Relaxed structures from a DFT study of S at the Σ3 (111)[1-10] symmetric tilt grain boundary in fcc Rh

They can include metastable forms and reference structures, such as a clean host or a free molecule. Learned potentials proposed many of the starting structures, and made any amorphous part.

A periodic cell (143 Rh and 1 S atoms), relaxed in r2SCAN with the first 12 atoms held:
144
Lattice="8.0623 4.6548 0 -8.0623 4.6548 0 0 0 26.3366" pbc="T T T"
Rh -0.672 1.163 0
Rh 2.016 1.164 0
Rh -4.703 3.491 0
Rh -2.016 3.491 0
Rh 0.672 3.491 0
Rh 3.359 3.491 0
Rh 6.047 3.491 0
Rh -3.359 5.818 0
Rh -0.672 5.818 0
Rh 2.016 5.818 0
Rh 4.703 5.818 0
Rh 0.672 8.146 0
Rh 0.669 0.386 2.199
Rh -3.364 2.713 2.197
Rh -0.676 2.713 2.197
Rh 2.012 2.712 2.197
Rh -4.708 5.039 2.202
Rh -2.02 5.04 2.199
Rh 0.669 5.04 2.201
Rh 3.356 5.04 2.197
Rh 6.043 5.041 2.201
Rh -3.363 7.367 2.199
Rh -0.676 7.367 2.199
Rh 2.013 7.368 2.2
Rh -2.023 1.93 4.381
Rh 0.663 1.936 4.386
Rh 3.351 1.935 4.383
Rh -6.058 4.26 4.394
Rh -3.366 4.261 4.383
Rh -0.679 4.262 4.386
Rh 2.004 4.264 4.381
Rh 4.696 4.262 4.386
Rh -2.021 6.59 4.385
Rh 0.664 6.589 4.386
Rh 3.352 6.587 4.385
Rh -0.679 8.916 4.386
Rh -0.679 1.157 6.585
Rh 2.01 1.162 6.582
Rh -4.707 3.485 6.582
Rh -2.026 3.473 6.565
Rh 0.661 3.489 6.585
Rh 3.339 3.49 6.565
Rh 6.037 3.485 6.583
Rh -3.368 5.812 6.565
Rh -0.681 5.812 6.582
Rh 2.007 5.815 6.585
Rh 4.696 5.809 6.585
Rh 0.668 8.142 6.578
Rh 0.668 0.386 8.783
Rh -3.368 2.696 8.773
Rh -0.679 2.71 8.782
Rh 1.996 2.716 8.773
Rh 4.691 2.731 8.759
Rh -4.728 5.027 8.766
Rh -2.007 5.021 8.758
Rh 0.673 5.048 8.795
Rh 3.352 5.037 8.782
Rh 6.053 5.039 8.796
Rh -0.65 7.381 8.788
Rh 2.013 7.367 8.783
S -2.412 6.362 10.619
Rh -2.041 1.938 10.977
Rh 0.658 1.933 10.971
Rh 3.347 1.942 10.981
Rh 2.003 4.244 10.977
Rh -6.067 4.254 10.972
Rh -3.363 4.252 10.982
Rh -0.655 4.272 10.993
Rh 4.716 4.279 10.994
Rh 7.388 4.267 10.984
Rh 0.672 6.591 10.984
Rh 3.348 6.583 10.971
Rh -0.677 1.165 13.176
Rh -4.707 3.49 13.173
Rh -2.011 3.499 13.18
Rh 0.674 3.489 13.178
Rh 3.37 3.489 13.18
Rh -6.049 5.814 13.173
Rh -3.354 5.821 13.203
Rh -0.67 5.825 13.183
Rh 2.015 5.812 13.176
Rh 4.703 5.82 13.178
Rh -2.009 8.143 13.183
Rh 0.66 8.138 13.169
Rh -2.013 1.939 15.378
Rh 0.674 1.939 15.373
Rh 3.36 1.941 15.379
Rh -6.044 4.267 15.375
Rh -3.357 4.265 15.379
Rh -0.669 4.266 15.379
Rh 2.017 4.268 15.378
Rh 4.705 4.268 15.379
Rh -2.01 6.597 15.364
Rh 0.675 6.596 15.377
Rh 3.361 6.595 15.373
Rh -0.668 8.922 15.377
Rh 0.669 0.386 17.558
Rh -3.36 2.717 17.559
Rh -0.67 2.716 17.558
Rh 2.017 2.713 17.559
Rh -4.704 5.041 17.564
Rh -2.016 5.043 17.563
Rh 0.673 5.041 17.565
Rh 3.362 5.042 17.558
Rh 6.047 5.043 17.565
Rh -3.358 7.368 17.563
Rh -0.673 7.369 17.562
Rh 2.013 7.368 17.558
Rh -0.672 1.163 19.756
Rh 2.015 1.163 19.757
Rh -4.703 3.49 19.757
Rh -2.016 3.49 19.756
Rh 0.672 3.49 19.757
Rh 3.359 3.49 19.756
Rh 6.047 3.491 19.756
Rh -3.36 5.817 19.756
Rh -0.671 5.817 19.756
Rh 2.016 5.818 19.756
Rh 4.702 5.818 19.757
Rh 0.673 8.146 19.756
Rh -2.015 1.939 21.95
Rh 2.016 4.267 21.95
Rh 0.672 1.939 21.95
Rh 3.36 1.939 21.952
Rh -6.047 4.266 21.951
Rh -3.359 4.267 21.952
Rh -0.672 4.266 21.953
Rh 4.703 4.266 21.953
Rh -2.015 6.594 21.951
Rh 0.672 6.594 21.952
Rh 3.36 6.594 21.95
Rh -0.671 8.921 21.952
Rh 0.672 0.387 24.138
Rh -3.36 2.715 24.137
Rh -0.672 2.715 24.137
Rh 2.015 2.715 24.137
Rh 4.703 2.715 24.137
Rh -4.703 5.042 24.139
Rh -2.016 5.042 24.137
Rh 0.672 5.042 24.138
Rh 3.359 5.042 24.137
Rh 6.047 5.042 24.138
Rh -0.671 7.37 24.137
Rh 2.015 7.37 24.138

A slab (144 Rh and 1 S atoms, net moment 2.8 μB), relaxed in r2SCAN with the first 12 atoms held:
145
Lattice="8.0623 4.6548 0 -8.0623 4.6548 0 0 0 37.06" pbc="T T F"
Rh -0.671 1.163 19.633
Rh -4.702 3.491 19.633
Rh -2.015 3.491 19.633
Rh 0.672 3.491 19.633
Rh 3.36 3.491 19.633
Rh 6.047 3.491 19.633
Rh -6.046 5.818 19.633
Rh -3.359 5.818 19.633
Rh -0.671 5.818 19.633
Rh 2.016 5.818 19.633
Rh 4.704 5.818 19.633
Rh 0.672 8.146 19.633
S 0.667 6.591 4.867
Rh -0.726 5.786 6.429
Rh 2.059 5.784 6.428
Rh 0.665 8.2 6.428
Rh -0.686 1.164 6.511
Rh 2.018 1.164 6.509
Rh -4.68 3.504 6.519
Rh -2.021 3.478 6.509
Rh 0.666 3.452 6.52
Rh 3.353 3.478 6.511
Rh 6.011 3.504 6.52
Rh -3.373 5.819 6.509
Rh 4.705 5.819 6.509
Rh -2.019 1.937 8.663
Rh 0.669 1.937 8.668
Rh -6.052 4.255 8.656
Rh -3.362 4.265 8.669
Rh -0.668 4.271 8.656
Rh 2.006 4.271 8.658
Rh 4.7 4.265 8.668
Rh -4.706 6.591 8.663
Rh -2.009 6.594 8.656
Rh 0.668 6.592 8.682
Rh 3.347 6.595 8.656
Rh -0.672 8.911 8.658
Rh -3.357 2.716 10.848
Rh -0.676 2.706 10.847
Rh 2.013 2.706 10.847
Rh 4.694 2.716 10.847
Rh -7.394 5.038 10.834
Rh -4.701 5.044 10.848
Rh -2.017 5.041 10.834
Rh 0.669 5.035 10.839
Rh 3.354 5.041 10.834
Rh 6.038 5.044 10.847
Rh -0.68 7.37 10.839
Rh 2.018 7.371 10.839
Rh -0.674 1.162 13.044
Rh 2.012 1.162 13.045
Rh -4.709 3.487 13.047
Rh -2.019 3.489 13.044
Rh 0.669 3.492 13.048
Rh 3.357 3.489 13.044
Rh -3.362 5.815 13.044
Rh -0.674 5.817 13.045
Rh 2.011 5.817 13.045
Rh 4.7 5.815 13.045
Rh -2.016 8.142 13.048
Rh 0.669 8.142 13.045
Rh -2.018 1.938 15.244
Rh 0.67 1.938 15.243
Rh 3.357 1.938 15.244
Rh -6.049 4.266 15.241
Rh -3.361 4.265 15.243
Rh -0.674 4.265 15.241
Rh 2.015 4.265 15.241
Rh 4.701 4.265 15.243
Rh 7.389 4.266 15.241
Rh -2.018 6.592 15.241
Rh 0.67 6.593 15.244
Rh 3.358 6.592 15.241
Rh -3.36 2.714 17.431
Rh -0.673 2.715 17.431
Rh 2.015 2.715 17.431
Rh -7.391 5.041 17.431
Rh -4.704 5.042 17.431
Rh -2.016 5.042 17.431
Rh 0.671 5.042 17.433
Rh 3.358 5.042 17.431
Rh 6.046 5.041 17.431
Rh -3.36 7.369 17.431
Rh -0.672 7.369 17.433
Rh 2.014 7.369 17.433
Rh 0.672 0.388 21.835
Rh -3.359 2.715 21.835
Rh -0.672 2.714 21.835
Rh 2.016 2.714 21.835
Rh 4.703 2.715 21.835
Rh -4.703 5.042 21.835
Rh -2.016 5.042 21.835
Rh 0.672 5.042 21.835
Rh 3.36 5.042 21.835
Rh 6.046 5.043 21.835
Rh -0.672 7.37 21.835
Rh 2.016 7.37 21.835
Rh -2.016 1.939 24.023
Rh 0.671 1.939 24.023
Rh 3.359 1.939 24.023
Rh -6.047 4.266 24.023
Rh -3.36 4.266 24.024
Rh -0.673 4.266 24.023
Rh 2.015 4.266 24.023
Rh 4.702 4.266 24.023
Rh 7.39 4.266 24.023
Rh -2.016 6.593 24.023
Rh 0.671 6.593 24.023
Rh 3.358 6.593 24.023
Rh -0.674 1.162 26.23
Rh 2.014 1.162 26.23
Rh -4.705 3.489 26.23
Rh -2.018 3.489 26.23
Rh 0.67 3.489 26.23
Rh 3.357 3.489 26.23
Rh 6.045 3.489 26.23
Rh -3.361 5.817 26.23
Rh -0.674 5.817 26.23
Rh 2.014 5.817 26.23
Rh 4.701 5.817 26.23
Rh 0.67 8.144 26.23
Rh 0.671 0.387 28.408
Rh -3.361 2.714 28.408
Rh -0.673 2.714 28.408
Rh 2.014 2.714 28.408
Rh 4.702 2.714 28.408
Rh -4.704 5.042 28.408
Rh -2.017 5.042 28.408
Rh 0.671 5.042 28.408
Rh 3.358 5.042 28.408
Rh 6.045 5.041 28.408
Rh -0.673 7.369 28.408
Rh 2.014 7.369 28.408
Rh -2.019 1.937 30.561
Rh 0.668 1.937 30.561
Rh 3.356 1.937 30.561
Rh -6.05 4.264 30.561
Rh -3.363 4.264 30.561
Rh -0.675 4.264 30.561
Rh 2.012 4.264 30.561
Rh 4.699 4.264 30.561
Rh 7.387 4.264 30.561
Rh -2.019 6.592 30.561
Rh 0.668 6.592 30.561
Rh 3.356 6.592 30.561

A slab (144 Rh and 1 S atoms, net moment 2.7 μB), relaxed in r2SCAN with the first 12 atoms held:
145
Lattice="8.0623 4.6548 0 -8.0623 4.6548 0 0 0 37.06" pbc="T T F"
Rh -0.671 1.163 19.633
Rh -4.702 3.491 19.633
Rh -2.015 3.491 19.633
Rh 0.672 3.491 19.633
Rh 3.36 3.491 19.633
Rh 6.047 3.491 19.633
Rh -6.046 5.818 19.633
Rh -3.359 5.818 19.633
Rh -0.671 5.818 19.633
Rh 2.016 5.818 19.633
Rh 4.704 5.818 19.633
Rh 0.672 8.146 19.633
S 3.35 5.037 4.841
Rh 3.353 3.446 6.425
Rh 1.974 5.835 6.425
Rh 4.729 5.833 6.425
Rh -0.681 1.154 6.517
Rh 2.005 1.163 6.517
Rh -4.71 3.534 6.511
Rh -2.028 3.487 6.517
Rh 0.622 3.462 6.51
Rh -3.363 5.817 6.518
Rh -0.677 5.809 6.517
Rh -1.981 8.117 6.511
Rh 0.669 8.143 6.518
Rh -2.022 1.935 8.665
Rh 0.665 1.94 8.667
Rh 3.355 1.938 8.665
Rh -6.047 4.265 8.667
Rh -3.367 4.265 8.667
Rh -0.675 4.26 8.667
Rh 2.015 4.266 8.657
Rh 4.695 4.266 8.657
Rh -2.016 6.594 8.667
Rh 0.669 6.59 8.665
Rh 3.355 6.587 8.657
Rh -0.677 8.915 8.667
Rh 0.668 0.385 10.843
Rh -3.359 2.712 10.835
Rh 2.014 2.708 10.835
Rh -2.02 5.04 10.843
Rh 0.666 5.044 10.835
Rh 3.355 5.04 10.831
Rh 6.045 5.044 10.835
Rh -3.366 7.363 10.835
Rh 2.007 7.367 10.835
Rh -0.663 2.72 10.863
Rh -4.707 5.025 10.862
Rh -0.689 7.375 10.862
Rh -0.678 1.159 13.048
Rh 2.011 1.164 13.048
Rh -4.707 3.489 13.045
Rh -2.022 3.487 13.048
Rh 0.668 3.488 13.045
Rh 3.356 3.49 13.042
Rh -3.362 5.819 13.048
Rh -0.673 5.814 13.048
Rh 2.014 5.815 13.042
Rh 4.698 5.815 13.042
Rh -2.018 8.143 13.045
Rh 0.671 8.142 13.048
Rh -2.018 1.937 15.244
Rh 0.669 1.938 15.245
Rh 3.357 1.938 15.244
Rh -6.049 4.265 15.245
Rh -3.362 4.265 15.245
Rh -0.674 4.264 15.245
Rh 2.013 4.265 15.238
Rh 4.701 4.265 15.238
Rh 7.388 4.265 15.245
Rh -2.017 6.593 15.245
Rh 0.67 6.592 15.244
Rh 3.357 6.593 15.238
Rh 0.671 0.387 17.431
Rh -3.361 2.713 17.431
Rh -0.673 2.714 17.434
Rh 2.015 2.715 17.43
Rh 4.702 2.715 17.431
Rh -4.704 5.042 17.434
Rh -2.016 5.042 17.431
Rh 0.672 5.041 17.43
Rh 3.358 5.042 17.435
Rh 6.045 5.041 17.431
Rh -0.673 7.369 17.434
Rh 2.015 7.368 17.431
Rh 0.672 0.387 21.835
Rh -3.359 2.715 21.835
Rh -0.672 2.715 21.835
Rh 2.015 2.714 21.835
Rh -4.703 5.042 21.835
Rh -2.015 5.042 21.835
Rh 0.672 5.042 21.835
Rh 3.359 5.042 21.835
Rh 6.047 5.042 21.835
Rh -3.359 7.369 21.835
Rh -0.672 7.37 21.835
Rh 2.015 7.37 21.835
Rh -2.016 1.938 24.024
Rh 0.671 1.938 24.023
Rh 3.359 1.939 24.024
Rh -6.047 4.266 24.023
Rh -3.36 4.266 24.023
Rh -0.673 4.266 24.023
Rh 2.015 4.266 24.023
Rh 4.702 4.266 24.023
Rh 7.39 4.266 24.023
Rh -2.016 6.593 24.023
Rh 0.671 6.593 24.024
Rh 3.359 6.593 24.023
Rh -0.674 1.162 26.23
Rh -4.705 3.489 26.23
Rh -2.018 3.489 26.23
Rh 0.67 3.489 26.23
Rh 3.357 3.489 26.23
Rh 6.045 3.489 26.23
Rh -6.049 5.816 26.23
Rh -3.361 5.816 26.23
Rh -0.674 5.817 26.23
Rh 2.013 5.817 26.23
Rh 4.701 5.816 26.23
Rh 0.67 8.144 26.23
Rh 0.671 0.387 28.408
Rh -3.36 2.714 28.408
Rh -0.673 2.714 28.408
Rh 2.014 2.714 28.408
Rh 4.702 2.714 28.408
Rh -4.704 5.041 28.408
Rh -2.017 5.041 28.408
Rh 0.671 5.041 28.408
Rh 3.358 5.041 28.408
Rh 6.046 5.041 28.408
Rh -0.673 7.369 28.408
Rh 2.014 7.369 28.408
Rh -2.019 1.937 30.561
Rh 0.668 1.937 30.561
Rh 3.356 1.937 30.561
Rh -6.05 4.264 30.561
Rh -3.363 4.264 30.561
Rh -0.675 4.264 30.561
Rh 2.012 4.264 30.561
Rh 4.699 4.264 30.561
Rh 7.387 4.264 30.561
Rh -2.019 6.592 30.561
Rh 0.668 6.591 30.561
Rh 3.356 6.591 30.561

A slab (143 Rh and 1 S atoms, net moment 4.6 μB), relaxed in r2SCAN with the first 12 atoms held:
144
Lattice="8.0623 4.6548 0 -8.0623 4.6548 0 0 0 37.06" pbc="T T F"
Rh -0.671 1.163 19.633
Rh -4.702 3.491 19.633
Rh -2.015 3.491 19.633
Rh 0.672 3.491 19.633
Rh 3.36 3.491 19.633
Rh 6.047 3.491 19.633
Rh -6.046 5.818 19.633
Rh -3.359 5.818 19.633
Rh -0.671 5.818 19.633
Rh 2.016 5.818 19.633
Rh 4.704 5.818 19.633
Rh 0.672 8.146 19.633
Rh -0.678 1.159 6.514
Rh 2.01 1.161 6.51
Rh -4.707 3.488 6.515
Rh -2.021 3.483 6.538
Rh 0.667 3.48 6.538
Rh 3.353 3.487 6.514
Rh 6.035 3.492 6.538
Rh -3.369 5.817 6.538
Rh 2.016 5.819 6.538
Rh 4.698 5.815 6.51
Rh 0.674 8.145 6.538
Rh -0.676 4.298 8.63
Rh -1.99 6.574 8.63
Rh 0.639 6.575 8.63
Rh -2.011 1.936 8.669
Rh 0.66 1.935 8.67
Rh 3.359 1.944 8.669
Rh -6.047 4.258 8.67
Rh -3.351 4.271 8.668
Rh 2 4.271 8.668
Rh 4.694 4.258 8.67
Rh 3.352 6.598 8.67
Rh -0.675 8.905 8.668
Rh -3.359 2.712 10.84
Rh -0.676 2.711 10.849
Rh 2.008 2.712 10.84
Rh 4.698 2.713 10.849
Rh -7.391 5.037 10.841
Rh -4.705 5.044 10.84
Rh -2.016 5.042 10.839
Rh 0.666 5.042 10.84
Rh 3.354 5.044 10.841
Rh 6.041 5.037 10.84
Rh -0.675 7.365 10.84
Rh 2.013 7.368 10.849
Rh -0.675 1.166 13.038
Rh 2.012 1.161 13.048
Rh -4.711 3.486 13.038
Rh -2.019 3.491 13.049
Rh 0.668 3.491 13.049
Rh 3.36 3.486 13.038
Rh -3.361 5.815 13.049
Rh -0.675 5.816 13.041
Rh 2.01 5.815 13.049
Rh 4.699 5.816 13.048
Rh -2.017 8.142 13.049
Rh 0.667 8.142 13.049
Rh -2.017 1.939 15.242
Rh 0.67 1.939 15.242
Rh -6.049 4.265 15.243
Rh -3.363 4.264 15.241
Rh -0.674 4.266 15.245
Rh 2.016 4.264 15.241
Rh 4.702 4.265 15.242
Rh 7.388 4.268 15.241
Rh -4.704 6.592 15.242
Rh -2.017 6.592 15.245
Rh 0.669 6.592 15.245
Rh 3.357 6.593 15.243
Rh 0.671 0.387 17.43
Rh -3.36 2.715 17.43
Rh -0.672 2.715 17.432
Rh 2.015 2.715 17.43
Rh 4.703 2.714 17.432
Rh -4.704 5.042 17.43
Rh -2.015 5.042 17.433
Rh 0.671 5.042 17.433
Rh 3.359 5.042 17.43
Rh 6.046 5.042 17.43
Rh -0.672 7.368 17.433
Rh 2.015 7.369 17.433
Rh 0.672 0.388 21.833
Rh -3.359 2.715 21.833
Rh -0.672 2.716 21.835
Rh 2.016 2.715 21.833
Rh -4.703 5.042 21.833
Rh -2.016 5.042 21.84
Rh 0.673 5.042 21.839
Rh 3.36 5.042 21.833
Rh 6.047 5.043 21.833
Rh -3.358 7.369 21.835
Rh -0.672 7.371 21.839
Rh 2.015 7.369 21.835
Rh -2.017 1.942 24.021
Rh 0.672 1.942 24.021
Rh -6.051 4.265 24.022
Rh -3.361 4.266 24.025
Rh -0.672 4.268 24.027
Rh 2.016 4.266 24.024
Rh 4.705 4.265 24.021
Rh 7.39 4.267 24.025
Rh -4.701 6.591 24.021
Rh -2.015 6.593 24.027
Rh 0.67 6.593 24.027
Rh 3.356 6.591 24.021
Rh -0.673 1.147 26.208
Rh 2.013 1.162 26.227
Rh -4.692 3.497 26.208
Rh -2.015 3.486 26.235
Rh 0.668 3.486 26.236
Rh 3.345 3.497 26.208
Rh 6.041 3.489 26.236
Rh -3.363 5.821 26.235
Rh -0.674 5.817 26.239
Rh 2.015 5.821 26.235
Rh 4.701 5.816 26.227
Rh 0.674 8.143 26.235
Rh 0.667 0.387 28.404
Rh -3.363 2.717 28.404
Rh -0.673 2.716 28.405
Rh 2.017 2.717 28.404
Rh -4.703 5.037 28.404
Rh -2.014 5.043 28.414
Rh 0.667 5.043 28.415
Rh 3.357 5.038 28.404
Rh 6.049 5.043 28.404
Rh -3.359 7.368 28.405
Rh -0.673 7.365 28.415
Rh 2.012 7.367 28.406
Rh -2.022 1.941 30.554
Rh 0.671 1.94 30.552
Rh -3.405 4.24 30.561
Rh -0.675 4.223 30.647
Rh 2.053 4.24 30.56
Rh -6.055 4.265 30.554
Rh 4.703 4.266 30.552
Rh 7.387 4.312 30.56
Rh -4.705 6.587 30.554
Rh -2.054 6.613 30.647
Rh 0.701 6.611 30.647
Rh 3.354 6.587 30.554
S -0.677 5.815 32.231

A slab (143 Rh and 1 S atoms, net moment 6.3 μB), relaxed in r2SCAN with the first 12 atoms held:
144
Lattice="8.0623 4.6548 0 -8.0623 4.6548 0 0 0 37.06" pbc="T T F"
Rh -0.671 1.163 19.633
Rh -4.702 3.491 19.633
Rh -2.015 3.491 19.633
Rh 0.672 3.491 19.633
Rh 3.36 3.491 19.633
Rh 6.047 3.491 19.633
Rh -6.046 5.818 19.633
Rh -3.359 5.818 19.633
Rh -0.671 5.818 19.633
Rh 2.016 5.818 19.633
Rh 4.704 5.818 19.633
Rh 0.672 8.146 19.633
S -0.473 5.272 6.42
Rh -0.672 1.136 6.509
Rh -4.703 3.437 6.506
Rh 0.755 3.362 6.46
Rh -2.052 3.461 6.467
Rh 3.37 3.46 6.513
Rh 6.024 3.517 6.531
Rh -6.013 5.757 6.507
Rh -3.375 5.818 6.521
Rh 1.956 5.807 6.5
Rh 4.682 5.797 6.506
Rh 0.681 8.181 6.53
Rh -0.67 4.314 8.596
Rh -2.016 1.942 8.658
Rh 0.671 1.927 8.67
Rh 3.359 1.944 8.671
Rh -6.041 4.26 8.676
Rh -3.365 4.269 8.657
Rh 2.02 4.268 8.675
Rh 4.695 4.267 8.67
Rh 7.385 4.267 8.666
Rh -2.025 6.614 8.669
Rh 0.667 6.612 8.68
Rh 3.349 6.592 8.663
Rh 0.67 0.388 10.846
Rh -3.355 2.717 10.838
Rh -0.675 2.719 10.836
Rh 2.007 2.715 10.84
Rh -4.703 5.047 10.841
Rh -2.016 5.043 10.83
Rh 0.666 5.041 10.837
Rh 3.356 5.049 10.841
Rh 6.042 5.046 10.843
Rh -0.676 7.372 10.846
Rh 4.694 2.72 10.859
Rh 2.018 7.372 10.856
Rh -0.675 1.16 13.047
Rh -4.71 3.484 13.039
Rh -2.019 3.488 13.041
Rh 0.668 3.489 13.044
Rh 3.36 3.484 13.039
Rh -6.05 5.814 13.048
Rh -3.357 5.811 13.046
Rh -0.675 5.815 13.042
Rh 2.009 5.812 13.049
Rh 4.7 5.815 13.047
Rh -2.018 8.143 13.051
Rh 0.667 8.143 13.052
Rh -2.018 1.939 15.244
Rh 0.671 1.939 15.244
Rh -6.047 4.264 15.245
Rh -3.362 4.264 15.24
Rh -0.674 4.264 15.24
Rh 2.014 4.264 15.241
Rh 4.7 4.265 15.245
Rh 7.389 4.269 15.24
Rh -4.704 6.592 15.242
Rh -2.016 6.592 15.244
Rh 0.669 6.591 15.245
Rh 3.358 6.592 15.242
Rh 0.672 0.388 17.431
Rh -3.36 2.715 17.431
Rh -0.672 2.716 17.432
Rh 2.015 2.715 17.431
Rh 4.702 2.715 17.431
Rh -4.703 5.042 17.431
Rh -2.015 5.043 17.432
Rh 0.67 5.043 17.433
Rh 3.358 5.042 17.43
Rh 6.046 5.043 17.431
Rh -0.672 7.371 17.43
Rh 2.015 7.37 17.432
Rh 0.671 0.387 21.835
Rh -3.36 2.714 21.835
Rh -0.672 2.714 21.835
Rh 2.015 2.714 21.835
Rh 4.702 2.715 21.835
Rh -4.703 5.042 21.835
Rh -2.016 5.042 21.835
Rh 0.671 5.042 21.835
Rh 3.359 5.042 21.835
Rh 6.046 5.042 21.835
Rh -0.672 7.369 21.834
Rh 2.016 7.369 21.835
Rh -2.017 1.938 24.023
Rh 0.671 1.938 24.023
Rh 3.358 1.938 24.023
Rh -6.048 4.266 24.023
Rh -3.36 4.266 24.024
Rh -0.673 4.266 24.023
Rh 2.014 4.266 24.023
Rh 4.702 4.266 24.023
Rh 7.389 4.266 24.024
Rh -2.017 6.593 24.023
Rh 0.671 6.593 24.023
Rh 3.358 6.593 24.023
Rh -0.674 1.161 26.23
Rh 2.013 1.162 26.23
Rh -4.706 3.489 26.23
Rh -2.018 3.489 26.23
Rh 0.669 3.489 26.23
Rh 3.357 3.489 26.23
Rh 6.044 3.489 26.23
Rh -3.362 5.816 26.23
Rh -0.674 5.816 26.23
Rh 2.013 5.816 26.23
Rh 4.701 5.816 26.23
Rh 0.669 8.144 26.23
Rh 0.67 0.386 28.408
Rh -3.361 2.714 28.408
Rh -0.673 2.714 28.408
Rh 2.014 2.714 28.408
Rh 4.701 2.714 28.408
Rh -4.705 5.041 28.408
Rh -2.017 5.041 28.408
Rh 0.67 5.041 28.408
Rh 3.358 5.041 28.408
Rh 6.045 5.041 28.408
Rh -0.673 7.368 28.408
Rh 2.014 7.369 28.408
Rh -2.02 1.937 30.561
Rh 0.668 1.937 30.561
Rh 3.355 1.937 30.561
Rh -6.051 4.264 30.561
Rh -3.363 4.264 30.561
Rh -0.676 4.264 30.561
Rh 2.011 4.264 30.561
Rh 4.699 4.264 30.561
Rh 7.386 4.264 30.561
Rh -2.02 6.591 30.561
Rh 0.668 6.591 30.561
Rh 3.355 6.591 30.561
